Relaxed point defects in AlZnPS (Pca21)

Each is one defect in a periodic cell, named by the atoms that it adds and removes. Nearby atoms may have rearranged, and its site needn't be the most stable one. Unless it was free, the lattice is the bulk crystal's, which may come from another functional.

P in place of one Zn atom (Al16P17S16Zn15, charge +2, atomic moments summing to 0.6 μB), relaxed in r2SCAN:
64
Lattice="-6.6464 -7.6479 6.3059 6.6464 -7.6479 6.3059 -6.6464 7.6479 6.3059" pbc="T T T"
S 0.529 -2.869 2.408
Al -0.529 -0.947 3.106
P -0.587 -0.972 5.457
P -3.893 0.996 5.455
S -0.556 -4.764 5.581
S -3.94 -2.806 5.562
Al -6.091 -6.727 6.28
Al 0.527 -6.697 6.278
P -6.065 -2.851 6.344
Al -2.761 -0.849 6.296
Al -6.049 0.98 6.315
Zn -2.76 2.83 6.327
Zn -6.116 4.844 6.339
Zn -2.768 -4.895 6.378
Zn 3.785 -4.829 6.378
Zn 0.518 -2.8 6.363
P -2.724 -8.609 8.64
P 3.912 -8.587 8.619
P -6.043 -6.684 8.62
P 0.577 -6.701 8.641
P -2.738 -0.93 8.628
P -6.062 0.999 8.643
S -2.793 -4.764 8.723
S 3.841 -4.746 8.727
S 0.53 -2.883 8.728
S -6.133 -2.803 8.655
S -2.807 2.892 8.705
Zn 2.762 -10.43 9.38
Al -0.505 -8.642 9.362
Al -3.84 -6.702 9.432
Al 2.787 -6.691 9.411
Al -0.528 -0.952 9.422
Al -7.225 -0.852 9.437
Al -3.855 0.969 9.438
Zn -3.882 -10.437 9.48
Zn -7.232 -4.906 9.481
Zn -0.538 -4.85 9.495
Zn -3.786 -2.785 9.5
Zn -7.196 2.837 9.511
S -0.575 -12.397 11.821
P -0.503 -8.727 11.826
P -3.851 -6.721 11.782
S -7.149 -4.78 11.839
P -7.22 -0.966 11.776
P -0.589 -0.952 11.771
P -10.552 0.967 11.776
P -3.908 0.967 11.786
S -3.881 -10.532 11.864
S -0.534 -4.811 11.871
S -10.508 -2.867 11.889
S -3.842 -2.884 11.855
Al -2.821 -8.655 12.619
Al -6.085 -6.722 12.56
Zn -6.084 -2.812 12.596
Al -9.429 -0.95 12.581
Al -2.789 -0.943 12.573
Zn -2.774 -4.857 12.66
P -2.76 -8.601 14.945
P -6.055 -6.706 14.913
S -2.794 -4.755 15.039
S -6.118 -2.909 14.983
Al -3.865 -6.681 15.729
Zn -7.216 -4.872 15.683
Zn -3.887 -10.429 15.834

P in place of one Al atom (Al15P17S16Zn16, charge +1, atomic moments summing to 0.6 μB), relaxed in r2SCAN:
64
Lattice="-6.6464 -7.6479 6.3059 6.6464 -7.6479 6.3059 -6.6464 7.6479 6.3059" pbc="T T T"
S 0.53 -2.916 2.43
Al -0.549 -1.009 3.107
P -0.584 -0.94 5.457
P -3.91 0.948 5.471
S -0.584 -4.789 5.588
S -3.867 -2.878 5.567
P -6.04 -6.826 6.296
Al 0.538 -6.698 6.276
Zn 3.856 -4.815 6.321
Zn 0.512 -2.796 6.34
Zn -6.117 -2.732 6.334
Al -2.786 -0.95 6.274
Al -6.114 0.969 6.272
Zn -2.743 2.767 6.313
Zn -2.835 -4.842 6.362
Zn -6.047 4.786 6.384
P -6.026 -6.763 8.524
P -2.726 -8.645 8.635
P 3.906 -8.606 8.63
P 0.588 -6.679 8.624
P -2.717 -0.955 8.641
P -6.061 0.955 8.624
S 0.544 -10.508 8.689
S -2.795 -4.772 8.723
S 3.858 -4.777 8.704
S -6.104 -2.868 8.711
S 0.533 -2.855 8.733
S -2.793 2.879 8.689
Al -0.516 -8.591 9.424
Al -3.801 -6.721 9.401
Al 2.789 -6.696 9.43
Zn -7.181 -4.852 9.392
Al -7.191 -0.943 9.409
Al -0.506 -0.912 9.415
Al -3.852 0.956 9.412
Zn -3.865 -10.473 9.512
Zn 2.775 -10.451 9.491
Zn -0.532 -4.841 9.492
Zn -3.861 -2.786 9.494
Zn -7.205 2.761 9.519
S -0.595 -12.265 11.838
P -0.602 -8.561 11.771
P -3.928 -6.676 11.75
S -7.146 -4.762 11.797
P -0.48 -0.955 11.842
P -7.239 -0.942 11.761
P -10.616 0.882 11.835
P -3.901 0.983 11.765
S -3.894 -10.509 11.879
S -0.543 -4.75 11.874
S -10.486 -2.913 11.865
S -3.798 -2.839 11.871
Al -2.808 -8.583 12.567
Al -6.121 -6.68 12.565
Zn -2.793 -4.85 12.649
Zn -6.08 -2.775 12.614
Al -9.415 -1.029 12.609
Al -2.781 -0.892 12.6
P -2.758 -8.596 14.931
P -6.097 -6.638 14.928
S -2.809 -4.792 15.051
Al -3.91 -6.708 15.713
Zn -3.853 -10.453 15.79
Zn -7.214 -4.788 15.813

Zn in place of one S atom (Al16P16S15Zn17, charge +4), relaxed in r2SCAN:
64
Lattice="-6.6464 -7.6479 6.3059 6.6464 -7.6479 6.3059 -6.6464 7.6479 6.3059" pbc="T T T"
S 0.553 -2.828 2.405
Al -0.567 -0.991 3.133
S -0.371 -4.739 5.508
P -0.583 -0.927 5.468
P -3.913 0.978 5.483
S -3.822 -2.908 5.571
Zn -2.52 -4.84 6.039
Al -6.271 -6.833 6.163
Al 0.583 -6.695 6.297
Al -2.79 -0.911 6.257
Al -6.105 0.967 6.26
Zn 3.809 -4.82 6.376
Zn 0.584 -2.724 6.355
Zn -2.827 2.809 6.406
Zn -6.087 4.816 6.359
Zn -4.659 -5.155 7.318
P 3.902 -8.557 8.646
P 0.556 -6.672 8.628
P -6.057 -6.597 8.605
P -2.768 -0.921 8.602
P -6.031 1.001 8.606
S 0.507 -10.494 8.735
P -2.776 -8.602 8.667
S -2.844 -4.778 8.722
S 3.793 -4.727 8.742
S 0.532 -2.839 8.711
S -2.836 2.905 8.755
Zn 2.777 -10.421 9.422
Al -0.572 -8.555 9.423
Al 2.74 -6.679 9.447
Al -0.553 -0.929 9.403
Zn -7.149 2.867 9.435
Zn -3.875 -10.438 9.549
Zn -0.382 -4.805 9.546
Al -3.854 0.973 9.476
Al -3.84 -6.758 9.578
Al -7.43 -0.493 9.587
Zn -7.505 -5.202 9.719
Zn -3.391 -2.763 9.736
P -0.647 -1.08 11.748
P -0.631 -8.547 11.784
P -7.255 -0.926 11.827
P -10.601 0.971 11.802
P -3.881 0.96 11.806
S -0.565 -12.451 11.894
S -3.846 -10.505 11.906
P -3.928 -6.665 11.873
S -7.218 -4.755 11.93
S -0.546 -4.767 11.876
S -10.509 -2.864 11.918
S -3.875 -2.892 11.949
Zn 0.536 -10.442 12.032
Al -2.817 -8.589 12.614
Al -6.139 -6.683 12.625
Zn -6.13 -2.792 12.645
Al -9.461 -0.958 12.646
Al -2.814 -0.943 12.618
Zn -2.757 -4.851 12.7
P -2.818 -8.583 14.971
P -6.118 -6.648 14.963
S -2.778 -4.743 15.063
Al -3.921 -6.627 15.7
Zn -7.262 -4.812 15.762
Zn -3.907 -10.414 15.891

Zn in place of one S atom (Al16P16S15Zn17, charge -2), loosely relaxed in r2SCAN:
64
Lattice="-6.6464 -7.6479 6.3059 6.6464 -7.6479 6.3059 -6.6464 7.6479 6.3059" pbc="T T T"
S 0.494 -2.836 2.43
Al -0.483 -0.769 3.117
P -3.902 -6.647 5.496
S -0.492 -4.783 5.543
S -3.775 -2.863 5.477
P -0.547 -0.918 5.467
P -3.915 0.922 5.487
Al 0.533 -6.735 6.24
Al -6.12 -6.588 6.303
Zn 3.828 -4.867 6.316
Zn -6.253 -2.792 6.293
Zn 0.54 -2.785 6.324
Al -2.757 -0.978 6.278
Al -6.114 0.857 6.303
Zn -2.756 -4.801 6.36
Zn -2.828 2.78 6.361
Zn -6.088 4.875 6.363
Zn -5.715 -3.218 8.469
P -2.83 -8.576 8.607
P 3.967 -8.544 8.636
P 0.598 -6.751 8.588
P -2.652 -0.962 8.634
S 0.531 -10.517 8.747
P -6.125 -6.339 8.663
S -2.636 -4.784 8.736
S 3.689 -4.777 8.689
S 0.485 -2.864 8.712
P -6.113 0.678 8.651
S -2.889 2.858 8.72
Al -0.605 -8.59 9.366
Al 2.755 -6.722 9.44
Al -3.885 -6.589 9.395
Al -7.247 -1.483 9.441
Al -0.494 -0.893 9.444
Al -3.891 0.854 9.398
Zn -3.91 -10.435 9.484
Zn 2.865 -10.417 9.466
Zn -0.458 -4.913 9.512
Zn -7.133 2.653 9.467
Zn -7.476 -4.243 9.679
Zn -3.819 -2.774 9.65
S -0.637 -12.454 11.733
P -0.652 -8.574 11.676
P -3.906 -6.651 11.76
P -7.254 -0.983 11.784
P -0.53 -0.909 11.809
P -3.916 0.927 11.753
S -3.866 -10.514 11.862
S -0.454 -4.793 11.908
S -10.504 -2.876 11.851
S -7.218 -4.758 12.011
S -3.751 -2.867 12.033
Al -2.806 -8.572 12.568
Al -6.092 -6.672 12.592
Al -9.451 -0.938 12.57
Al -2.732 -0.914 12.606
Zn -2.71 -4.873 12.665
Zn -6.075 -2.774 12.678
P -2.781 -8.602 14.918
P -6.006 -6.662 14.932
S -2.739 -4.786 15.033
Zn -3.94 -10.416 15.749
Zn -7.25 -4.875 15.717
Al -3.827 -6.686 15.755

Zn in place of one S atom (Al16P16S15Zn17, charge -4), loosely relaxed in r2SCAN:
64
Lattice="-6.6464 -7.6479 6.3059 6.6464 -7.6479 6.3059 -6.6464 7.6479 6.3059" pbc="T T T"
S 0.552 -2.929 2.421
Al -0.477 -0.961 3.109
S -3.818 -2.822 5.477
P -0.548 -0.986 5.472
P -3.908 0.937 5.455
S -0.546 -4.819 5.565
Al 0.505 -6.803 6.179
Al -6.121 -6.611 6.337
Zn 3.854 -4.905 6.301
Zn 0.537 -2.855 6.337
Al -2.761 -0.97 6.262
Al -6.109 0.95 6.299
Zn -2.805 2.785 6.339
Zn -6.07 4.872 6.343
Zn -2.925 -4.789 6.454
Zn -6.314 -2.508 6.605
Zn -5.403 -3.848 8.291
P 0.632 -6.794 8.534
P -2.796 -8.593 8.575
P 3.963 -8.6 8.62
P -2.657 -0.916 8.606
P -6.103 0.83 8.612
P -6.147 -6.631 8.684
S 3.723 -4.825 8.667
S 0.535 -2.893 8.726
S -2.809 2.879 8.713
S 0.515 -10.547 8.762
S -2.648 -4.816 8.784
Al -6.8 -1.745 9.182
Al -3.899 0.92 9.348
Al -0.589 -8.593 9.356
Al 2.781 -6.748 9.408
Al -3.891 -6.636 9.385
Al -0.498 -0.941 9.436
Zn -3.853 -10.44 9.487
Zn 2.822 -10.433 9.465
Zn -0.466 -4.981 9.47
Zn -7.151 2.687 9.483
Zn -7.312 -4.363 9.612
Zn -4.297 -2.294 9.682
P -0.668 -8.466 11.65
P -7.235 -1.045 11.651
P -3.922 0.916 11.717
S -0.596 -12.42 11.807
P -3.922 -6.673 11.764
S -10.489 -2.879 11.827
P -0.543 -0.923 11.797
P -10.559 0.972 11.786
S -3.848 -10.523 11.864
S -0.47 -4.75 11.866
S -7.203 -4.817 12.023
S -3.806 -2.863 12.012
Al -9.393 -0.946 12.527
Al -2.797 -8.562 12.605
Al -6.102 -6.723 12.601
Zn -2.737 -4.859 12.629
Al -2.752 -0.934 12.588
Zn -6.118 -2.784 12.694
P -2.59 -8.62 14.929
P -5.975 -6.721 14.947
S -2.763 -4.793 15.019
Zn -3.827 -10.412 15.697
Al -3.765 -6.761 15.736
Zn -7.194 -4.925 15.794

Zn in place of one S atom (Al16P16S15Zn17, charge +3, atomic moments summing to 0.5 μB), loosely relaxed in r2SCAN:
64
Lattice="-6.6464 -7.6479 6.3059 6.6464 -7.6479 6.3059 -6.6464 7.6479 6.3059" pbc="T T T"
S 0.539 -2.824 2.397
Al -0.583 -0.977 3.143
S -0.488 -4.759 5.547
S -3.802 -2.899 5.538
P -0.569 -0.942 5.473
P -3.909 0.966 5.464
Zn -6.062 -2.804 5.988
Al -6.12 -6.746 6.171
Zn -2.699 -4.886 6.234
Al -2.784 -0.93 6.235
Al -6.106 0.968 6.249
Al 0.553 -6.683 6.276
Zn 3.845 -4.842 6.332
Zn 0.555 -2.786 6.339
Zn -6.096 4.847 6.333
Zn -2.816 2.794 6.385
Zn -5.264 -4.33 8.131
P -2.739 -8.646 8.622
P 3.895 -8.578 8.625
P 0.54 -6.679 8.62
P -6.015 -6.63 8.577
P -2.747 -0.923 8.589
P -6.035 1.022 8.599
S 0.538 -10.513 8.7
S -2.834 -4.795 8.674
S 3.81 -4.763 8.715
S 0.523 -2.861 8.71
S -2.806 2.888 8.737
Zn 2.796 -10.457 9.427
Al -0.542 -8.597 9.417
Al 2.734 -6.701 9.426
Al -0.531 -0.934 9.416
Zn -3.876 -10.456 9.519
Al -3.803 -6.778 9.481
Zn -0.447 -4.817 9.536
Al -7.398 -0.54 9.545
Al -3.85 0.969 9.454
Zn -7.176 2.868 9.481
Zn -7.476 -5.191 9.694
Zn -3.477 -2.758 9.672
P -0.591 -8.584 11.785
P -3.902 -6.691 11.797
P -7.228 -0.952 11.793
P -0.603 -0.991 11.764
P -10.546 0.947 11.769
P -3.9 0.956 11.786
S -0.54 -12.436 11.867
S -3.857 -10.53 11.882
S -7.192 -4.773 11.913
S -0.541 -4.76 11.872
S -10.503 -2.891 11.891
S -3.838 -2.895 11.916
Al -2.798 -8.612 12.566
Al -6.099 -6.706 12.603
Zn -6.091 -2.796 12.628
Al -9.451 -0.966 12.583
Al -2.786 -0.93 12.591
Zn -2.758 -4.881 12.678
P -2.786 -8.633 14.917
P -6.076 -6.675 14.941
S -2.778 -4.781 15.033
Al -3.878 -6.691 15.721
Zn -7.211 -4.828 15.749
Zn -3.902 -10.44 15.859

Zn in place of one S atom (Al16P16S15Zn17, charge -1, atomic moments summing to 0.5 μB), loosely relaxed in r2SCAN:
64
Lattice="-6.6464 -7.6479 6.3059 6.6464 -7.6479 6.3059 -6.6464 7.6479 6.3059" pbc="T T T"
S 0.491 -2.833 2.43
Al -0.506 -0.784 3.11
S -3.713 -2.871 5.438
P -3.912 -6.657 5.498
S -0.487 -4.782 5.537
P -0.544 -0.917 5.459
P -3.918 0.935 5.485
Zn -5.998 -2.8 6.177
Al 0.54 -6.718 6.258
Al -6.124 -6.602 6.313
Zn -2.734 -4.835 6.34
Zn 3.849 -4.85 6.332
Zn 0.531 -2.787 6.329
Al -2.747 -0.952 6.257
Al -6.116 0.868 6.307
Zn -2.831 2.785 6.375
Zn -6.094 4.877 6.365
Zn -5.795 -3.205 8.472
P -2.822 -8.588 8.629
P 3.947 -8.551 8.607
P 0.579 -6.734 8.608
P -2.669 -0.933 8.613
S 0.534 -10.514 8.747
P -6.131 -6.357 8.676
S -2.659 -4.805 8.72
S 3.694 -4.771 8.707
S 0.47 -2.872 8.717
P -6.126 0.699 8.656
S -2.884 2.86 8.734
Zn 2.859 -10.429 9.415
Al -0.595 -8.592 9.4
Al 2.748 -6.725 9.438
Al -3.896 -6.623 9.412
Al -0.502 -0.903 9.445
Al -3.91 0.88 9.414
Zn -3.918 -10.44 9.497
Zn -0.474 -4.897 9.536
Zn -3.704 -2.806 9.519
Al -7.3 -1.378 9.498
Zn -7.142 2.678 9.459
Zn -7.495 -4.312 9.707
P -0.607 -8.625 11.732
S -0.59 -12.415 11.781
P -3.891 -6.669 11.772
P -7.258 -0.972 11.826
P -0.543 -0.912 11.804
P -3.908 0.948 11.765
S -3.872 -10.522 11.873
S -0.47 -4.789 11.918
S -10.509 -2.878 11.861
S -3.799 -2.867 11.922
S -7.214 -4.76 12.016
Al -2.792 -8.598 12.576
Al -6.084 -6.682 12.596
Zn -2.735 -4.853 12.643
Al -9.464 -0.942 12.591
Al -2.755 -0.924 12.574
Zn -6.087 -2.778 12.686
P -2.805 -8.604 14.927
P -6.03 -6.663 14.939
S -2.749 -4.787 15.012
Zn -7.246 -4.863 15.742
Zn -3.959 -10.421 15.768
Al -3.846 -6.679 15.756

Zn in place of one S atom (Al16P16S15Zn17, charge -3, atomic moments summing to 0.4 μB), loosely relaxed in r2SCAN:
64
Lattice="-6.6464 -7.6479 6.3059 6.6464 -7.6479 6.3059 -6.6464 7.6479 6.3059" pbc="T T T"
S 0.525 -2.885 2.412
Al -0.466 -0.856 3.088
P -0.539 -0.965 5.448
S -0.492 -4.815 5.544
S -3.754 -2.874 5.457
P -3.906 0.921 5.463
Al 0.53 -6.787 6.215
Al -6.109 -6.645 6.306
Zn 3.853 -4.904 6.292
Zn 0.549 -2.824 6.322
Al -2.751 -0.98 6.255
Al -6.104 0.891 6.29
Zn -6.07 4.843 6.334
Zn -2.767 -4.846 6.369
Zn -6.144 -2.781 6.376
Zn -2.817 2.767 6.364
Zn -5.664 -3.631 8.46
P -2.793 -8.593 8.596
P 3.966 -8.575 8.624
P 0.587 -6.775 8.57
P -2.658 -0.914 8.603
P -6.095 0.801 8.616
P -6.112 -6.497 8.652
S -2.722 -4.766 8.71
S 3.666 -4.821 8.656
S 0.513 -2.893 8.707
S -2.826 2.888 8.724
S 0.542 -10.545 8.765
Zn 2.861 -10.444 9.443
Al -0.585 -8.616 9.385
Al 2.748 -6.748 9.42
Al -3.875 -6.622 9.37
Zn -0.535 -4.939 9.445
Al -6.89 -1.577 9.374
Al -0.498 -0.94 9.43
Al -3.886 0.921 9.356
Zn -3.883 -10.428 9.485
Zn -7.138 2.691 9.456
Zn -7.54 -4.229 9.712
Zn -4.26 -2.269 9.73
S -0.6 -12.476 11.747
P -0.596 -8.604 11.702
P -7.234 -1.03 11.738
P -3.913 0.904 11.723
P -3.885 -6.699 11.751
S -10.486 -2.895 11.828
P -0.535 -0.949 11.789
P -10.542 0.961 11.777
S -3.846 -10.534 11.861
S -0.467 -4.796 11.854
S -3.787 -2.872 12.032
S -7.208 -4.821 12.051
Al -2.759 -8.599 12.594
Al -6.074 -6.728 12.59
Zn -2.721 -4.882 12.622
Al -9.416 -0.96 12.551
Al -2.738 -0.938 12.596
Zn -6.099 -2.805 12.706
P -2.6 -8.633 14.93
P -5.963 -6.731 14.933
S -2.744 -4.806 15.007
Zn -3.872 -10.404 15.706
Al -3.758 -6.761 15.731
Zn -7.191 -4.925 15.732

Zn in place of one P atom (Al16P15S16Zn17, charge +3), relaxed in r2SCAN:
64
Lattice="-6.6464 -7.6479 6.3059 6.6464 -7.6479 6.3059 -6.6464 7.6479 6.3059" pbc="T T T"
S 0.547 -2.909 2.439
Al -0.509 -1.021 3.166
P -0.565 -0.921 5.509
P -3.922 0.951 5.501
P -3.947 -6.695 5.614
S -0.563 -4.763 5.594
S -3.837 -2.867 5.593
Al 0.524 -6.68 6.295
Zn 3.84 -4.849 6.334
Zn 0.534 -2.805 6.344
Zn -6.067 -2.729 6.323
Al -2.79 -0.934 6.297
Al -6.127 0.965 6.29
Zn -2.781 -4.804 6.389
Zn -2.83 2.778 6.374
Zn -6.064 4.784 6.363
Zn -5.639 -7.437 7.566
P -2.746 -8.66 8.638
P 3.963 -8.567 8.647
P 0.59 -6.682 8.642
P -6.051 0.965 8.636
S 0.588 -10.456 8.723
S 3.857 -4.792 8.724
S -6.084 -2.887 8.724
S 0.519 -2.916 8.729
P -2.738 -0.975 8.656
S -2.819 2.866 8.724
S -2.857 -4.816 8.759
Al -7.167 -0.925 9.426
Zn 2.84 -10.418 9.533
Al -0.52 -8.567 9.456
Al -3.784 -6.765 9.498
Al 2.781 -6.713 9.473
Zn -0.562 -4.883 9.527
Al -0.557 -1.051 9.452
Al -3.861 0.931 9.455
Zn -7.194 2.762 9.539
Zn -3.865 -10.482 9.552
Zn -3.844 -2.806 9.56
Zn -7.447 -4.393 9.732
S -0.573 -12.315 11.83
P -0.611 -8.576 11.798
P -3.943 -6.675 11.831
P -7.235 -0.933 11.774
P -3.918 0.967 11.797
S -3.873 -10.526 11.907
S -0.557 -4.753 11.895
S -10.506 -2.9 11.866
S -3.831 -2.857 11.919
P -0.548 -0.932 11.887
S -7.183 -4.737 11.977
Al -2.806 -8.606 12.604
Al -6.128 -6.679 12.625
Al -9.411 -1.019 12.586
Al -2.808 -0.909 12.612
Zn -2.783 -4.829 12.692
Zn -6.066 -2.718 12.672
P -2.739 -8.633 14.96
P -6.069 -6.68 15.095
S -2.796 -4.772 15.08
Zn -7.268 -4.651 15.723
Zn -3.903 -10.455 15.8
Al -3.778 -6.718 15.774
Al -6.191 -6.568 17.582

Zn in place of one P atom (Al16P15S16Zn17, charge -1), relaxed in r2SCAN:
64
Lattice="-6.6464 -7.6479 6.3059 6.6464 -7.6479 6.3059 -6.6464 7.6479 6.3059" pbc="T T T"
S 0.487 -2.624 2.424
Al -0.743 -0.617 3.146
P -3.9 0.985 5.427
S -0.515 -4.738 5.54
P -0.58 -0.935 5.482
S -3.839 -2.861 5.566
Al -6.158 -6.761 6.119
Al 0.54 -6.672 6.242
Zn -2.778 -4.854 6.344
Zn 3.905 -4.835 6.31
Zn 0.571 -2.778 6.301
Al -2.789 -0.915 6.253
Al -6.091 0.96 6.262
Zn -6.089 -2.816 6.388
Zn -2.805 2.815 6.36
Zn -6.089 4.923 6.364
Zn -5.823 -6.583 8.437
P 3.783 -8.612 8.578
P -2.7 -8.518 8.632
P 0.535 -6.666 8.596
P -2.762 -0.916 8.592
P -6.065 0.999 8.616
S 0.527 -10.531 8.7
S 3.823 -4.777 8.705
S -2.64 -4.653 8.716
S -6.131 -2.987 8.735
S 0.61 -2.834 8.675
S -2.84 2.935 8.721
Al -0.54 -0.952 9.343
Al -0.519 -8.596 9.424
Al 2.718 -6.684 9.368
Zn -3.899 -2.778 9.436
Al -7.122 -0.995 9.401
Al -3.864 0.988 9.408
Zn 2.746 -10.46 9.506
Zn -3.887 -10.324 9.467
Al -3.731 -6.539 9.496
Zn -0.455 -4.772 9.498
Zn -7.136 2.92 9.46
Zn -7.484 -5.545 9.806
P -0.63 -1.013 11.656
P -10.536 0.975 11.715
S -0.534 -12.397 11.793
S -3.826 -10.497 11.848
P -0.537 -8.612 11.779
P -3.821 -6.658 11.846
S -3.853 -2.874 11.84
P -7.209 -0.937 11.759
P -3.901 0.985 11.758
S -0.472 -4.737 11.881
S -10.483 -2.837 11.893
S -7.184 -4.766 11.988
Al -2.796 -0.94 12.53
Al -2.737 -8.585 12.583
Al -6.058 -6.696 12.592
Zn -6.076 -2.76 12.632
Al -9.413 -0.891 12.583
Zn -2.72 -4.804 12.666
P -2.683 -8.614 14.923
P -6.025 -6.686 14.936
S -2.755 -4.726 15.027
Al -3.79 -6.693 15.698
Zn -7.213 -4.847 15.747
Zn -3.818 -10.417 15.822

Zn in place of one P atom (Al16P15S16Zn17, charge -3), relaxed in r2SCAN:
64
Lattice="-6.6464 -7.6479 6.3059 6.6464 -7.6479 6.3059 -6.6464 7.6479 6.3059" pbc="T T T"
Al -0.449 -0.83 3.075
P -3.889 0.98 5.447
P -0.61 -0.965 5.466
S -0.525 -4.763 5.57
S -3.859 -2.867 5.577
Al -6.143 -6.651 6.302
Al 0.548 -6.68 6.274
Zn 3.892 -4.812 6.324
Zn 0.544 -2.762 6.321
Al -2.783 -0.934 6.271
Al -6.093 0.966 6.252
Zn -2.816 -4.875 6.378
Zn -6.128 -2.814 6.362
Zn -2.797 2.826 6.359
Zn -6.118 4.943 6.383
P -2.668 -8.567 8.62
P 3.92 -8.621 8.625
Zn -5.983 -6.667 8.564
P 0.616 -6.684 8.626
P -2.771 -0.924 8.614
P -6.059 0.957 8.606
S 0.571 -10.519 8.722
S -2.661 -4.702 8.735
S 3.767 -4.703 8.689
S -6.124 -2.845 8.72
S 0.561 -2.833 8.693
S -2.835 2.903 8.724
S -6.138 4.704 8.729
Zn -3.905 -10.348 9.444
Al -0.501 -8.597 9.415
Al 2.842 -6.687 9.384
Al -3.878 -6.638 9.4
Al -7.151 -0.949 9.411
Al -0.55 -0.93 9.37
Al -3.869 0.971 9.431
Zn 2.794 -10.419 9.507
Zn -0.471 -4.811 9.484
Zn -3.884 -2.8 9.453
Zn -7.178 2.78 9.497
Zn -7.211 -5.075 9.582
S -0.566 -12.359 11.743
P -0.586 -0.931 11.69
P -10.563 0.98 11.704
S -3.853 -10.48 11.839
P -0.559 -8.59 11.77
P -3.853 -6.655 11.786
P -7.221 -0.925 11.773
P -3.893 0.974 11.783
S -0.483 -4.737 11.869
S -3.842 -2.857 11.857
S -10.505 -2.832 11.889
S -7.206 -4.691 11.998
Al -6.107 -6.679 12.475
Al -2.77 -8.559 12.566
Zn -2.744 -4.833 12.65
Al -9.441 -0.882 12.583
Al -2.746 -0.936 12.583
Zn -6.082 -2.75 12.665
P -2.709 -8.606 14.912
P -6.046 -6.691 14.864
S -2.777 -4.747 15.025
Al -3.836 -6.696 15.688
Zn -7.195 -4.85 15.717
Zn -3.87 -10.406 15.81

Zn in place of one P atom (Al16P15S16Zn17, charge -2, atomic moments summing to 0.5 μB), loosely relaxed in r2SCAN:
64
Lattice="-6.6464 -7.6479 6.3059 6.6464 -7.6479 6.3059 -6.6464 7.6479 6.3059" pbc="T T T"
S 0.498 -2.79 2.429
Al -0.568 -0.661 3.115
P -3.895 0.983 5.431
S -0.513 -4.753 5.548
P -0.579 -0.934 5.476
S -3.84 -2.865 5.567
Al -6.171 -6.682 6.197
Al 0.544 -6.678 6.257
Zn 3.892 -4.816 6.311
Zn 0.557 -2.768 6.304
Al -2.778 -0.923 6.251
Al -6.09 0.964 6.257
Zn -2.784 -4.866 6.361
Zn -6.1 -2.804 6.39
Zn -2.801 2.821 6.358
Zn -6.099 4.926 6.383
Zn -5.887 -6.578 8.484
P -2.681 -8.567 8.627
P 3.879 -8.601 8.599
P 0.566 -6.681 8.611
P -2.76 -0.929 8.595
P -6.057 0.97 8.611
S 0.572 -10.517 8.705
S -2.663 -4.699 8.73
S 3.75 -4.728 8.688
S -6.127 -2.922 8.73
S 0.566 -2.83 8.68
S -2.832 2.914 8.718
Al -0.509 -8.605 9.419
Al 2.767 -6.689 9.368
Zn -3.897 -2.796 9.435
Al -7.129 -0.984 9.399
Al -0.548 -0.936 9.365
Al -3.86 0.971 9.413
Zn -3.904 -10.352 9.457
Zn 2.801 -10.435 9.499
Al -3.798 -6.627 9.465
Zn -0.473 -4.795 9.491
Zn -7.137 2.851 9.463
Zn -7.473 -5.444 9.732
P -0.601 -0.971 11.683
P -10.554 0.982 11.717
S -0.558 -12.356 11.757
S -3.842 -10.48 11.846
P -0.545 -8.599 11.774
P -3.833 -6.659 11.827
S -3.839 -2.865 11.848
P -7.22 -0.928 11.76
P -3.897 0.982 11.766
S -0.477 -4.736 11.875
S -10.493 -2.833 11.887
S -7.193 -4.725 11.997
Al -2.747 -8.573 12.583
Al -6.076 -6.677 12.557
Zn -6.072 -2.744 12.64
Al -9.43 -0.885 12.584
Al -2.77 -0.935 12.553
Zn -2.728 -4.818 12.659
P -2.696 -8.608 14.926
P -6.035 -6.683 14.913
S -2.756 -4.742 15.027
Al -3.812 -6.692 15.7
Zn -7.199 -4.832 15.726
Zn -3.867 -10.399 15.814

Al in place of one S atom (Al17P16S15Zn16, charge +1, atomic moments summing to 0.8 μB), loosely relaxed in r2SCAN:
64
Lattice="-6.6464 -7.6479 6.3059 6.6464 -7.6479 6.3059 -6.6464 7.6479 6.3059" pbc="T T T"
S 0.53 -2.853 2.409
Al -0.528 -0.926 3.129
S -3.791 -2.886 5.499
P -0.568 -0.94 5.475
P -3.903 0.956 5.479
S -0.509 -4.761 5.554
Zn -6.073 -2.817 6.065
Al -6.117 -6.668 6.236
Al 0.543 -6.681 6.275
Zn -2.744 -4.852 6.326
Zn 3.849 -4.842 6.332
Zn 0.542 -2.788 6.344
Al -2.779 -0.953 6.252
Al -6.11 0.945 6.263
Zn -6.103 4.863 6.343
Zn -2.82 2.806 6.366
P -2.767 -8.616 8.632
P 3.928 -8.576 8.629
P 0.598 -6.694 8.618
P -6.044 -6.622 8.607
Al -5.899 -2.865 8.58
P -2.762 -0.978 8.617
P -6.075 0.939 8.618
S 0.527 -10.516 8.705
S -2.7 -4.819 8.712
S 3.829 -4.747 8.727
S 0.513 -2.879 8.722
S -2.843 2.87 8.723
Zn 2.803 -10.439 9.433
Al -0.552 -8.585 9.397
Al -3.833 -6.69 9.438
Al 2.778 -6.706 9.437
Al -0.543 -0.95 9.43
Al -3.877 0.927 9.441
Zn -3.885 -10.448 9.51
Zn -0.484 -4.872 9.523
Al -7.345 -0.832 9.503
Zn -7.18 2.81 9.492
Zn -3.621 -2.888 9.635
Zn -7.371 -5.07 9.657
P -0.604 -8.582 11.749
S -0.573 -12.429 11.808
P -3.906 -6.671 11.777
P -7.257 -0.934 11.826
P -0.574 -0.945 11.782
P -10.554 0.978 11.783
P -3.907 0.955 11.783
S -3.863 -10.521 11.882
S -7.194 -4.755 11.924
S -0.517 -4.766 11.889
S -10.507 -2.873 11.879
S -3.804 -2.882 11.952
Al -2.803 -8.59 12.565
Al -6.098 -6.698 12.593
Zn -6.082 -2.764 12.635
Al -9.468 -0.939 12.598
Al -2.764 -0.921 12.595
Zn -2.749 -4.877 12.681
P -2.83 -8.587 14.917
P -6.097 -6.683 14.932
S -2.782 -4.781 15.038
Al -3.899 -6.674 15.741
Zn -7.237 -4.841 15.739
Zn -3.91 -10.423 15.823
